Relaxed surfaces of MgAu2 (I4/mmm)

Miller indices refer to the conventional cell with roughly a = 3.4 Å, c = 8.8 Å. A slab's termination, or an adsorbate's site, needn't be the most stable one. Unless it was free, the lattice is the bulk crystal's, which may come from another functional.

A (110) slab (6 Au and 3 Mg atoms), relaxed in RPBE:
9
Lattice="4.987 0 0 -2.4935 4.5082 0 0 0 19.307" pbc="T T F"
Au 2.494 1.448 7.107
Au 0 3.06 7.107
Mg 0 0 7.173
Mg 2.494 0 9.654
Au 0 1.443 9.654
Au 2.494 3.065 9.654
Mg 0 0 12.134
Au 2.494 1.448 12.2
Au 0 3.06 12.2

A (110) slab with H added as an adsorbate (6 Au, 1 H and 3 Mg atoms), relaxed in RPBE with the first 6 atoms held:
10
Lattice="4.987 0 0 -2.4935 4.5082 0 0 0 19.307" pbc="T T F"
Mg 0 0 5.923
Au 2.494 1.448 5.857
Au 0 3.06 5.857
Mg 2.494 0 8.404
Au 0 1.443 8.404
Au 2.494 3.065 8.404
Mg 4.948 0 10.84
Au 2.451 1.535 10.961
Au -0.043 2.973 10.961
H 2.19 0 11.877

A (110) slab with H added as an adsorbate (6 Au, 1 H and 3 Mg atoms), relaxed in RPBE with the first 6 atoms held:
10
Lattice="4.987 0 0 -2.4935 4.5082 0 0 0 19.307" pbc="T T F"
Mg 0 0 5.923
Au 2.494 1.448 5.857
Au 0 3.06 5.857
Mg 2.494 0 8.404
Au 0 1.443 8.404
Au 2.494 3.065 8.404
Au 0 3.138 10.804
Mg 0 0.005 10.897
Au 2.494 1.396 11.221
H 2.494 2.796 12.152
